Relaxed surfaces of Ni8Zn3GeSi12 (P1)

Miller indices refer to the conventional cell with roughly a = 7.6 Å, b = 7.6 Å, c = 7.7 Å, alpha = 119.7°, beta = 90.0°, gamma = 119.9°. A slab's termination, or an adsorbate's site, needn't be the most stable one. Unless it was free, the lattice is the bulk crystal's, which may come from another functional.

A (001) slab (2 Ge, 16 Ni, 24 Si and 6 Zn atoms), relaxed in r2SCAN with the first 24 atoms held:
48
Lattice="7.6378 0 0 -3.8112 6.642 0 0 0 25.0031" pbc="T T F"
Si -0.01 2.277 10.19
Si 3.798 2.271 10.182
Si -1.926 5.558 10.173
Si 1.904 5.558 10.184
Ni -0.011 0.11 10.847
Ni 3.793 0.106 10.917
Ni 1.898 3.287 10.919
Ni 5.709 3.294 10.855
Si 1.876 1.135 11.745
Si 5.724 1.123 11.716
Zn -0.004 4.487 11.734
Zn 3.792 4.506 11.746
Zn -0.013 0.033 13.276
Si 3.798 0.032 13.279
Ge -1.927 3.406 13.257
Si 1.899 3.39 13.288
Ni 1.949 1.188 14.102
Ni 5.65 1.167 14.098
Ni 3.78 4.433 14.202
Ni 0.008 4.499 14.173
Si 1.911 5.605 14.844
Si -0.006 2.25 14.863
Si 3.793 2.261 14.869
Si -1.937 5.616 14.882
Ge 1.902 1.137 6.972
Zn -0.005 4.461 7.147
Si 5.7 1.127 7.204
Si 3.796 4.448 7.202
Ni -0.035 2.191 7.902
Ni 3.817 2.251 7.89
Ni -1.98 5.574 7.89
Ni 1.951 5.596 7.905
Si -1.92 3.356 8.541
Si -0.009 0.04 8.599
Si 3.789 0.03 8.57
Si 1.89 3.346 8.57
Si 1.897 1.194 16.501
Si 5.708 1.198 16.493
Si -0.013 4.529 16.478
Si 3.806 4.532 16.507
Ni -0.016 2.366 17.113
Ni 3.804 2.37 17.115
Ni -1.92 5.566 17.128
Ni 1.894 5.572 17.101
Zn -0.024 0.105 17.91
Zn 3.803 0.102 17.902
Si -1.916 3.412 17.889
Si 1.886 3.417 17.887

A (100) slab (2 Ge, 16 Ni, 24 Si and 6 Zn atoms), relaxed in r2SCAN with the first 24 atoms held:
48
Lattice="7.6536 0 0 3.8108 6.6422 0 0 0 24.9672" pbc="T T F"
Zn 1.848 1.047 10.142
Si 5.694 1.086 10.119
Si 3.765 4.439 10.126
Si 7.566 4.417 10.141
Ni 9.467 3.379 10.849
Ni 5.69 3.248 10.871
Ni 7.712 6.578 10.909
Ni 11.288 6.619 10.921
Ge 3.716 2.176 11.695
Si 7.609 2.182 11.69
Zn 5.666 5.528 11.684
Si 9.505 5.474 11.723
Si 11.433 6.593 13.244
Si 5.693 3.3 13.254
Zn 9.501 3.271 13.276
Si 7.589 6.567 13.261
Ni 9.522 5.55 14
Ni 3.838 2.124 14.096
Ni 7.534 2.131 14.057
Ni 5.679 5.492 14.106
Si 5.69 1.027 14.836
Si 1.857 1.073 14.806
Si 3.749 4.369 14.832
Si 7.616 4.376 14.83
Si 3.769 2.189 7.123
Si 7.586 2.19 7.122
Zn 5.669 5.503 7.084
Si 9.494 5.517 7.17
Ni 1.853 1.148 7.744
Ni 5.678 1.086 7.85
Ni 3.701 4.369 7.863
Ni 7.637 4.369 7.868
Si 5.671 3.297 8.504
Si 7.563 6.62 8.533
Si 11.418 6.624 8.533
Si 9.495 3.272 8.577
Si 3.779 2.141 16.431
Si 7.585 2.137 16.419
Zn 9.52 5.434 16.433
Si 5.668 5.471 16.374
Ni 1.876 0.988 17.068
Ni 5.667 1.086 17.125
Ni 3.894 4.319 17.127
Ni 7.472 4.35 17.118
Si 7.586 6.558 17.744
Zn 9.499 3.268 17.837
Si 5.694 3.217 17.867
Ge 11.415 6.566 17.969

A (1-10) slab (2 Ge, 16 Ni, 24 Si and 6 Zn atoms), relaxed in r2SCAN with the first 24 atoms held:
48
Lattice="7.6536 0 0 3.8141 6.6492 0 0 0 24.9292" pbc="T T F"
Si 3.78 0.072 10.138
Si 7.566 0.068 10.132
Si 5.668 3.368 10.116
Zn 9.484 3.423 10.154
Ni 1.843 1.132 10.942
Ni 3.876 4.508 10.878
Ni 7.451 4.511 10.921
Ni 5.686 1.251 10.961
Si 3.753 2.292 11.667
Si 7.597 2.317 11.685
Si 5.668 5.642 11.692
Zn 9.476 5.607 11.663
Si 5.664 1.185 13.237
Si 1.832 1.229 13.271
Ge 3.691 4.53 13.252
Si 7.584 4.536 13.256
Ni 3.812 2.254 14.019
Ni 7.509 2.292 14.011
Ni 5.664 5.669 13.981
Ni 9.441 5.733 14.096
Si 3.726 0.103 14.832
Si 7.579 0.125 14.848
Si 5.668 3.444 14.839
Zn 9.476 3.414 14.818
Ge 7.581 2.274 7.008
Si 5.667 5.61 7.147
Si 3.743 2.277 7.204
Si 9.483 5.611 7.204
Ni 9.506 3.406 7.724
Ni 3.703 0.04 7.823
Ni 7.643 0.01 7.817
Ni 5.642 3.46 7.814
Si 1.837 1.195 8.586
Zn 5.681 1.175 8.558
Si 3.735 4.492 8.564
Si 7.583 4.494 8.573
Si 3.735 2.335 16.417
Si 7.572 2.338 16.419
Si 9.469 5.622 16.383
Zn 5.642 5.682 16.435
Ni 3.863 0.115 17.111
Ni 7.445 0.116 17.119
Ni 5.652 3.393 17.121
Ni 9.479 3.497 17.199
Si 5.653 1.252 17.847
Si 3.738 4.546 17.799
Si 7.561 4.547 17.801
Zn 1.83 1.193 17.862

A (01-1) slab (2 Ge, 16 Ni, 24 Si and 6 Zn atoms), relaxed in r2SCAN with the first 24 atoms held:
48
Lattice="7.6378 0 0 3.8144 6.6585 0 0 0 24.9649" pbc="T T F"
Si 3.789 4.506 10.148
Si 1.891 1.204 10.153
Ge 5.701 1.228 10.178
Si 7.619 4.497 10.152
Ni 7.586 6.65 10.825
Ni 5.7 3.527 10.884
Ni 9.527 3.469 10.855
Ni 3.814 6.656 10.897
Zn 3.783 2.279 11.723
Zn 7.625 2.297 11.71
Si 9.506 5.611 11.709
Si 5.717 5.65 11.712
Zn 3.804 0.107 13.249
Si 7.616 0.104 13.246
Si 5.702 3.404 13.245
Si 9.532 3.394 13.242
Ni 5.644 5.608 14.038
Ni 7.611 2.302 14.114
Ni 3.807 2.366 14.141
Ni 9.581 5.597 14.057
Si 1.904 1.206 14.801
Si 5.694 1.176 14.803
Si 3.788 4.513 14.808
Si 7.626 4.523 14.799
Si 3.792 2.327 7.147
Zn 7.614 2.315 7.109
Si 5.696 5.652 7.138
Si 9.529 5.652 7.143
Ni 5.644 1.177 7.829
Ni 3.79 4.54 7.847
Ni 1.94 1.178 7.865
Ni 7.616 4.598 7.86
Si 7.624 0.092 8.52
Si 5.707 3.441 8.506
Si 9.518 3.421 8.514
Si 3.785 0.083 8.557
Si 3.81 2.265 16.448
Si 7.615 2.267 16.423
Ge 5.707 5.624 16.497
Si 9.532 5.597 16.455
Ni 5.714 1.209 17.051
Ni 1.892 1.266 17.079
Ni 3.779 4.413 17.083
Ni 7.641 4.414 17.081
Si 9.522 3.386 17.849
Zn 3.825 0.056 17.888
Zn 7.603 0.061 17.88
Si 5.72 3.338 17.863

A (11-1) slab (3 Ge, 24 Ni, 36 Si and 9 Zn atoms), relaxed in r2SCAN with the first 24 atoms held:
72
Lattice="7.6737 0 0 0.0361 10.8103 0 0 0 23.686" pbc="T T F"
Ni 1.824 2.615 10.823
Ni 5.851 2.718 10.823
Zn 3.86 1.279 10.904
Si 7.648 1.287 10.896
Si 0.029 4.004 10.909
Ge 3.818 3.957 10.908
Si 0.027 6.702 10.86
Si 3.836 6.714 10.864
Ni 5.77 8 10.936
Ni 1.931 8.092 10.931
Si 3.867 9.422 10.875
Si 7.675 9.397 10.863
Ni 7.646 5.365 12.736
Si 1.93 1.301 12.785
Zn 5.735 1.293 12.784
Zn 1.935 3.999 12.816
Si 5.798 3.987 12.807
Ni 3.924 5.41 12.82
Si 1.937 6.69 12.815
Si 5.802 6.698 12.814
Si 1.955 9.403 12.781
Si 5.761 9.415 12.78
Ni 0.082 10.718 12.769
Ni 3.809 10.673 12.863
Ge 7.696 9.487 6.868
Zn 0.051 6.649 6.98
Si 3.82 6.555 7.047
Ni 5.598 8.033 6.975
Ni 2.097 8.197 6.963
Si 3.886 9.607 6.987
Si 3.834 1.257 7.054
Si 7.675 1.264 7.109
Ni 1.925 2.636 7.123
Ni 5.743 2.612 7.122
Si 3.836 4.04 7.063
Si 7.667 3.987 7.067
Si 1.932 1.291 8.945
Si 1.881 4.035 8.915
Si 5.76 3.991 8.896
Zn 1.924 6.725 8.882
Si 5.719 6.72 8.874
Si 1.949 9.381 8.905
Zn 5.804 9.39 8.915
Si 5.741 1.25 8.959
Ni 3.885 5.312 9.035
Ni 7.593 5.3 9.035
Ni 3.807 10.742 8.978
Ni 0.103 10.778 9.046
Ni 2.069 8.096 14.647
Ni 5.706 8.063 14.649
Si 3.869 1.321 14.708
Si 7.658 1.333 14.689
Ni 1.925 2.591 14.695
Ni 5.762 2.696 14.692
Si 0.032 3.99 14.732
Si 3.816 3.963 14.698
Zn 0.036 6.673 14.785
Si 3.897 6.688 14.777
Ge 0.058 9.367 14.794
Si 3.876 9.44 14.825
Ni 3.913 5.211 16.542
Ni 0.088 0.115 16.582
Ni 3.812 0.09 16.586
Si 5.788 6.628 16.558
Zn 1.912 6.704 16.642
Si 1.994 9.447 16.614
Si 1.948 1.445 16.68
Si 5.782 1.357 16.666
Si 5.752 3.837 16.686
Si 1.945 3.92 16.679
Ni 7.622 5.134 16.666
Zn 5.797 9.377 16.705

A (1-21) slab (3 Ge, 24 Ni, 36 Si and 9 Zn atoms), relaxed in r2SCAN with the first 24 atoms held:
72
Lattice="7.6781 0 0 0.024 10.8149 0 0 0 23.6749" pbc="T T F"
Ge 5.649 1.287 10.846
Ni 7.546 5.284 10.819
Ni 0.002 0.001 10.875
Si 1.854 1.326 10.855
Si 5.674 4.04 10.883
Si 1.84 4.05 10.882
Ni 3.816 5.339 10.883
Zn 1.826 6.72 10.895
Si 5.702 6.74 10.89
Si 1.846 9.408 10.875
Zn 5.704 9.421 10.868
Ni 3.679 10.76 10.931
Ni 1.817 2.634 12.729
Si 3.729 1.316 12.821
Si 7.577 1.325 12.817
Ni 5.649 2.726 12.757
Si 3.726 4.025 12.807
Si 7.589 4.039 12.799
Si 3.767 6.743 12.766
Zn 7.609 6.734 12.755
Ni 1.909 8.191 12.823
Si 3.793 9.432 12.769
Si 7.599 9.418 12.778
Ni 5.634 8.093 12.856
Ge 1.862 6.815 6.817
Zn 5.653 1.331 7.041
Zn 1.883 4.012 7.003
Si 5.701 6.886 7.003
Si 1.838 9.336 7.042
Si 5.708 9.362 7.016
Ni 3.725 10.581 7.021
Si 1.849 1.258 7.104
Si 5.686 4.068 7.092
Ni 3.872 5.505 7.132
Ni 7.53 5.499 7.081
Ni 7.666 10.669 7.155
Zn 3.756 1.324 8.881
Si 7.662 1.343 8.899
Si 3.803 4.022 8.912
Si 7.622 4.063 8.852
Si 3.782 9.414 8.947
Ni 1.812 2.725 9.029
Ni 5.775 2.765 9.001
Si 7.627 6.745 8.962
Si 3.739 6.755 8.994
Ni 5.681 8.023 8.984
Ni 1.839 8.118 8.979
Si 7.577 9.39 8.982
Ni 3.849 5.392 14.623
Ni 3.677 10.725 14.649
Ni 7.643 10.74 14.619
Zn 1.843 4.012 14.74
Ni 7.482 5.344 14.698
Ge 1.806 6.678 14.72
Si 5.688 6.745 14.732
Si 5.663 9.477 14.747
Si 1.775 1.341 14.794
Zn 5.662 1.338 14.791
Si 5.659 3.99 14.767
Si 1.823 9.436 14.774
Si 7.563 1.224 16.614
Si 3.755 4.097 16.646
Si 3.782 6.649 16.615
Ni 1.818 8.078 16.598
Ni 5.679 8.081 16.556
Si 3.75 9.416 16.598
Si 7.594 9.503 16.615
Zn 3.779 1.286 16.689
Ni 1.717 2.689 16.678
Ni 5.764 2.839 16.707
Si 7.609 4.198 16.682
Si 7.56 6.676 16.657

A (01-2) slab (3 Ge, 24 Ni, 36 Si and 9 Zn atoms), relaxed in r2SCAN with the first 24 atoms held:
72
Lattice="7.6378 0 0 -0.0121 10.8777 0 0 0 23.7137" pbc="T T F"
Ni 3.775 0.055 10.817
Ni 0.003 0.018 10.879
Si 1.871 4.166 10.926
Si 5.719 4.192 10.942
Si 1.879 6.886 10.932
Si 5.709 6.879 10.923
Si 5.683 9.574 10.943
Si 1.894 1.433 10.963
Ge 5.705 1.439 10.998
Ni 3.788 5.484 11.01
Si 1.893 9.604 10.968
Ni 7.621 5.521 11.068
Ni 1.892 2.883 12.84
Si 3.802 6.907 12.847
Si 7.602 6.895 12.848
Ni 1.821 8.233 12.847
Zn 3.786 1.411 12.867
Zn 7.628 1.433 12.865
Ni 5.703 2.914 12.897
Si 3.792 4.138 12.857
Si 7.622 4.128 12.855
Ni 5.758 8.213 12.857
Zn 3.795 9.634 12.866
Si 7.607 9.633 12.863
Ni 7.565 5.47 6.898
Ni 3.82 5.392 7.025
Ge 1.869 7.005 6.988
Ni 3.813 0.077 7.136
Si 1.887 1.501 7.112
Si 5.713 1.514 7.126
Si 1.882 4.008 7.083
Si 5.709 4.023 7.089
Si 5.709 6.949 7.135
Si 5.709 9.482 7.106
Si 1.87 9.564 7.135
Ni 7.608 0.091 7.183
Zn 3.771 6.842 8.941
Zn 7.628 6.818 8.934
Si 3.799 9.576 8.94
Si 3.79 1.415 8.957
Si 7.626 1.468 8.998
Si 3.784 4.191 8.965
Zn 7.625 4.198 8.951
Si 7.599 9.578 8.979
Ni 1.954 2.761 9.106
Ni 5.633 2.797 9.092
Ni 1.879 8.337 9.121
Ni 5.701 8.29 9.102
Si 1.887 1.4 14.744
Ni 3.816 5.501 14.674
Ni 7.586 5.5 14.707
Si 5.681 9.635 14.743
Ni 7.613 0.031 14.758
Ni 3.806 0.066 14.843
Si 5.712 1.407 14.752
Si 1.914 4.145 14.804
Si 5.678 4.174 14.834
Si 5.693 6.894 14.831
Si 1.895 9.654 14.768
Ge 1.893 6.9 14.887
Ni 1.974 2.676 16.587
Ni 5.623 2.683 16.602
Zn 7.623 4.039 16.61
Si 3.79 4.159 16.624
Ni 5.679 8.459 16.615
Si 3.802 1.308 16.738
Si 7.615 1.37 16.706
Zn 7.583 7.006 16.658
Ni 1.886 8.508 16.683
Zn 3.82 6.856 16.769
Si 3.795 9.718 16.82
Si 7.593 9.76 16.78

A (101) slab (3 Ge, 24 Ni, 36 Si and 9 Zn atoms), relaxed in r2SCAN with the first 24 atoms held:
72
Lattice="7.6577 0 0 -0.0075 10.8149 0 0 0 23.745" pbc="T T F"
Ni 3.817 5.37 10.829
Si 5.764 1.341 10.921
Si 1.986 1.352 10.937
Si 5.779 4.055 10.927
Ni 0.101 5.301 10.868
Si 1.926 6.739 10.912
Zn 5.822 6.75 10.941
Si 1.938 9.448 10.903
Si 5.797 9.434 10.925
Ni 0.049 0.018 11.015
Si 1.981 4.041 10.958
Ni 3.862 10.763 10.978
Ni 1.906 2.705 12.803
Ni 5.862 2.654 12.836
Si 0.051 4.071 12.844
Zn 0.035 6.741 12.824
Ge 3.913 6.716 12.82
Ni 2.001 8.154 12.829
Si 0.054 9.429 12.838
Si 3.875 9.469 12.839
Si 0.079 1.347 12.864
Si 3.874 1.354 12.861
Zn 3.894 4.035 12.857
Ni 5.764 8.211 12.916
Ni 7.579 10.727 6.949
Zn 2.031 1.406 6.975
Si 5.799 9.252 7.02
Si 1.953 9.363 7.041
Ni 3.958 10.622 7.001
Si 5.742 1.442 7.056
Si 1.95 4.048 7.117
Si 5.784 3.975 7.1
Si 1.964 6.821 7.114
Si 5.779 6.788 7.091
Ni 0.034 5.429 7.152
Ni 3.876 5.401 7.153
Ge 0.022 1.282 8.879
Zn 3.878 1.305 8.919
Si 0.03 4.068 8.944
Si 3.863 9.472 8.948
Si 3.859 4.003 8.953
Si 3.885 6.737 8.977
Si 0.025 6.781 8.992
Ni 5.71 8.112 9.023
Zn 0.049 9.442 8.959
Ni 5.815 2.743 9.09
Ni 1.9 2.767 9.086
Ni 2.024 8.075 9.08
Si 5.773 4.074 14.744
Ni 0.045 5.354 14.742
Si 1.928 6.72 14.74
Ni 0.013 10.753 14.67
Ni 3.966 10.756 14.69
Si 5.856 1.341 14.817
Si 1.977 4.053 14.792
Ni 3.879 5.426 14.779
Si 5.834 6.732 14.788
Si 2.004 9.474 14.799
Zn 1.962 1.362 14.853
Si 5.802 9.433 14.877
Ni 5.849 2.843 16.59
Ni 2.052 7.974 16.579
Ni 5.743 7.98 16.646
Si 3.877 9.428 16.616
Zn 3.864 1.347 16.683
Ni 1.929 2.939 16.738
Si 3.905 4.129 16.745
Si 0.041 4.228 16.742
Si 3.897 6.61 16.727
Si 0.067 6.702 16.719
Zn 0.087 9.435 16.707
Ge 0.073 1.325 16.786

A (-111) slab (3 Ge, 24 Ni, 36 Si and 9 Zn atoms), relaxed in r2SCAN with the first 24 atoms held:
72
Lattice="7.6654 0 0 0.0046 10.8104 0 0 0 23.7337" pbc="T T F"
Ni 1.826 2.708 10.827
Zn 3.786 1.282 10.949
Si 7.65 1.274 10.928
Ni 5.766 2.676 10.928
Si 3.81 3.976 10.895
Si 7.617 3.986 10.919
Si 3.819 6.687 10.9
Si 7.622 6.695 10.917
Ni 1.941 7.99 10.926
Si 3.786 9.403 10.95
Zn 7.654 9.393 10.921
Ni 5.66 8.01 11.016
Zn 1.895 1.262 12.813
Si 5.684 1.28 12.827
Ni 7.595 5.296 12.796
Ni 3.813 5.393 12.774
Si 1.869 9.406 12.832
Si 5.737 9.392 12.816
Ge 1.9 3.94 12.864
Si 5.687 3.975 12.862
Si 1.858 6.697 12.855
Si 5.722 6.676 12.862
Ni 3.858 10.655 12.907
Ni 7.564 10.752 12.888
Si 7.648 1.145 7.043
Ni 5.639 8.236 6.98
Si 7.667 9.479 6.997
Si 3.769 9.571 7.015
Si 3.817 1.24 7.067
Ni 1.839 2.512 7.127
Zn 3.835 3.986 7.051
Si 7.634 3.953 7.144
Zn 7.614 6.697 7.078
Ni 5.798 2.509 7.185
Si 3.814 6.77 7.162
Ni 1.951 8.177 7.181
Si 1.894 3.967 8.891
Zn 5.732 6.687 8.922
Ni 7.653 0.001 9.017
Si 1.908 1.27 8.995
Si 5.692 1.275 9.039
Si 5.759 4.006 8.962
Si 1.922 6.694 8.953
Si 1.854 9.424 9.024
Ge 5.749 9.371 8.987
Ni 3.776 10.707 9.033
Ni 0.06 5.287 9.076
Ni 3.761 5.315 9.05
Ni 5.771 2.598 14.677
Ni 1.92 8.087 14.661
Ni 5.628 8.079 14.676
Si 3.782 1.304 14.78
Si 7.628 1.259 14.781
Ni 1.806 2.599 14.789
Zn 3.812 3.977 14.806
Si 7.606 3.985 14.84
Si 3.75 6.666 14.837
Zn 7.635 6.657 14.847
Si 7.597 9.348 14.798
Si 3.791 9.391 14.827
Ni 3.767 10.775 16.617
Ni 7.655 10.755 16.609
Si 1.872 1.311 16.696
Si 5.71 1.363 16.652
Si 1.904 3.787 16.748
Si 5.716 3.895 16.716
Ni 3.66 5.318 16.729
Zn 5.742 6.645 16.695
Si 1.856 6.793 16.653
Si 1.878 9.321 16.651
Ni 0.074 5.15 16.761
Ge 5.709 9.304 16.853

A (2-10) slab (3 Ge, 24 Ni, 36 Si and 9 Zn atoms), relaxed in r2SCAN with the first 24 atoms held:
72
Lattice="7.6536 0 0 -0.0287 10.8777 0 0 0 23.609" pbc="T T F"
Ni 0.062 0.031 10.809
Ni 3.637 0.057 10.843
Si 1.854 1.426 10.824
Zn 5.662 1.381 10.821
Si 5.664 4.109 10.83
Si 1.832 4.164 10.832
Ni 7.509 5.46 10.828
Zn 1.822 6.842 10.844
Si 5.668 6.878 10.843
Si 1.826 9.537 10.841
Zn 5.641 9.604 10.839
Ni 3.812 5.433 10.856
Si 3.77 1.42 12.74
Ge 7.53 1.412 12.74
Ni 1.85 2.763 12.682
Ni 5.627 2.882 12.74
Si 3.724 6.845 12.748
Ni 1.843 8.29 12.748
Si 7.563 9.547 12.728
Si 3.754 9.578 12.728
Si 3.726 4.139 12.757
Si 7.579 4.166 12.757
Si 7.591 6.852 12.751
Ni 5.654 8.182 12.8
Zn 5.675 1.447 6.925
Zn 1.842 4.247 6.949
Zn 1.813 6.79 6.887
Si 5.682 7.139 6.927
Si 5.684 3.98 6.996
Ni 4.038 5.513 7.016
Si 5.647 9.603 7.023
Si 1.849 1.397 7.106
Ni 7.316 5.552 7.069
Si 1.823 9.608 7.092
Ni 3.686 10.876 7.129
Ni 7.61 10.876 7.123
Si 3.749 1.435 8.926
Si 7.605 1.431 8.925
Ni 5.687 2.796 8.939
Si 3.795 4.115 8.853
Si 7.56 4.144 8.866
Ge 3.722 6.868 8.882
Si 7.543 6.882 8.896
Ni 1.785 8.279 8.9
Si 7.531 9.559 8.939
Ni 1.846 2.811 8.979
Ni 5.662 8.224 8.964
Si 3.752 9.577 8.954
Ni 3.689 0.018 14.573
Ni 3.899 5.473 14.577
Ni 7.423 5.509 14.577
Ni -0.022 10.854 14.604
Si 1.854 1.431 14.703
Zn 5.665 1.404 14.736
Zn 1.822 4.17 14.719
Zn 1.847 6.827 14.736
Si 5.646 6.91 14.731
Si 1.831 9.516 14.727
Si 5.638 9.6 14.712
Si 5.672 4.059 14.758
Si 3.755 4.155 16.533
Si 7.559 6.777 16.548
Si 3.748 1.335 16.57
Si 7.594 1.318 16.564
Ni 1.833 2.696 16.602
Si 7.574 4.257 16.567
Ni 1.789 8.305 16.643
Ni 5.667 8.269 16.554
Si 3.72 9.708 16.595
Si 7.567 9.686 16.606
Ni 5.686 2.82 16.655
Ge 3.737 6.71 16.719

A (10-1) slab (2 Ge, 16 Ni, 24 Si and 6 Zn atoms), relaxed in r2SCAN with the first 20 atoms held:
48
Lattice="7.6577 0 0 0.0477 7.678 0 0 0 24.7436" pbc="T T F"
Zn 3.854 1.829 11.016
Si 7.668 1.816 10.98
Si 1.955 3.736 11.021
Si 5.755 3.714 11.006
Si 3.87 5.649 11.03
Si 7.691 5.65 10.99
Si 1.988 7.608 11.007
Si 5.787 7.577 10.992
Ni 1.923 5.724 12.248
Ni 1.866 1.772 12.346
Ni 5.818 5.637 12.305
Ni 5.822 1.805 12.397
Si 0.039 1.83 13.705
Si 3.833 1.827 13.698
Zn 1.981 3.746 13.705
Si 5.743 3.717 13.715
Ge 0.072 5.624 13.743
Zn 3.852 5.629 13.717
Si 1.993 7.581 13.695
Si 5.771 7.565 13.706
Ni 1.991 5.61 7.306
Ge 3.887 1.839 8.216
Zn 0.146 1.811 8.287
Si 2.002 3.651 8.341
Si 3.989 5.597 8.278
Si 7.665 5.677 8.329
Zn 5.81 7.423 8.271
Si 5.762 3.762 8.369
Si 1.923 7.575 8.353
Ni 3.873 3.809 9.733
Ni 7.678 3.756 9.701
Ni 3.856 7.493 9.655
Ni 0.055 7.564 9.741
Ni 0.059 7.621 15.008
Ni 3.881 7.626 15.027
Ni 3.924 3.659 15.129
Ni 7.63 3.663 15.069
Si 3.846 1.773 16.436
Si 7.655 1.793 16.398
Si 1.943 3.729 16.367
Si 3.69 5.649 16.352
Si 1.977 7.525 16.391
Si 5.807 7.54 16.385
Si 5.808 3.729 16.463
Zn 0.177 5.646 16.506
Ni 1.922 1.788 17.506
Ni 5.574 5.651 17.518
Ni 5.754 1.776 17.56

A (010) slab (2 Ge, 16 Ni, 24 Si and 6 Zn atoms), relaxed in r2SCAN with the first 20 atoms held:
48
Lattice="7.6378 0 0 0.0032 7.6536 0 0 0 24.8376" pbc="T T F"
Si 1.88 0.027 11.032
Si 5.727 0.043 11.006
Si 5.729 3.896 11.033
Si 3.805 5.791 11.009
Zn 7.631 5.795 11.009
Si 3.801 1.959 11.065
Si 7.631 1.956 11.075
Si 1.881 3.871 11.063
Ni 1.901 1.938 12.32
Ni 5.712 1.995 12.289
Ni 1.955 5.781 12.429
Ni 5.656 5.772 12.409
Si 3.8 5.769 13.748
Si 7.638 5.768 13.735
Si 1.903 0.058 13.765
Ge 5.714 0.092 13.76
Zn 3.795 1.961 13.793
Zn 7.637 1.96 13.771
Si 1.907 3.844 13.758
Si 5.715 3.853 13.752
Ni 5.698 1.968 7.302
Si 0.103 1.963 8.201
Ge 1.906 3.887 8.198
Si 3.715 1.964 8.347
Zn 3.89 5.794 8.282
Si 5.703 0.029 8.389
Si 1.91 0.08 8.4
Si 5.702 3.899 8.412
Zn 7.517 5.79 8.355
Ni 0.004 0.164 9.677
Ni 7.63 3.758 9.707
Ni 3.79 0.072 9.762
Ni 3.797 3.85 9.785
Ni 7.625 3.941 15.088
Ni 3.822 3.974 15.116
Ni 0.018 7.612 15.121
Ni 3.791 7.572 15.144
Si 7.429 1.953 16.423
Si 1.9 0.022 16.49
Si 5.731 0.055 16.508
Zn 3.914 1.95 16.469
Si 5.735 3.841 16.459
Si 1.901 3.867 16.46
Si 7.62 5.77 16.497
Si 3.78 5.768 16.56
Ni 1.678 1.953 17.559
Ni 5.724 5.763 17.624
Ni 1.859 5.76 17.67

A (010) slab (2 Ge, 16 Ni, 24 Si and 6 Zn atoms), relaxed in r2SCAN with the first 20 atoms held:
48
Lattice="7.6378 0 0 0.0032 7.6536 0 0 0 24.769" pbc="T T F"
Si 5.727 0.043 11.026
Si 3.805 5.791 11.029
Zn 7.631 5.795 11.029
Si 1.88 0.027 11.052
Si 3.801 1.959 11.085
Si 7.631 1.956 11.095
Si 1.881 3.871 11.083
Si 5.729 3.896 11.053
Ni 1.901 1.938 12.34
Ni 5.712 1.995 12.31
Ni 1.955 5.781 12.449
Ni 5.656 5.772 12.429
Si 1.903 0.058 13.785
Ge 5.714 0.092 13.78
Zn 3.795 1.961 13.813
Zn 7.637 1.96 13.791
Si 1.907 3.844 13.778
Si 5.715 3.853 13.772
Si 3.8 5.769 13.768
Si 7.638 5.768 13.755
Ni 1.922 1.91 7.246
Ni 5.677 1.97 7.255
Ge 1.901 4.045 8.23
Si 7.622 1.961 8.294
Zn 3.92 5.799 8.298
Si 5.704 0.037 8.393
Si 3.795 1.964 8.421
Si 5.704 3.892 8.411
Zn 7.504 5.797 8.365
Si 1.906 7.642 8.4
Ni 7.628 0.146 9.712
Ni 7.618 3.774 9.731
Ni 3.8 0.063 9.783
Ni 3.808 3.858 9.801
Ni 7.627 3.929 15.096
Ni 3.813 3.951 15.139
Ni 0.023 7.631 15.142
Ni 3.781 7.593 15.162
Si 7.631 1.963 16.434
Si 1.888 0.072 16.501
Si 5.733 0.081 16.524
Zn 3.816 1.948 16.473
Si 1.878 3.806 16.476
Si 5.743 3.804 16.474
Si 3.811 5.768 16.538
Si 7.632 5.768 16.484
Ni 1.881 5.758 17.619
Ni 5.743 5.758 17.615
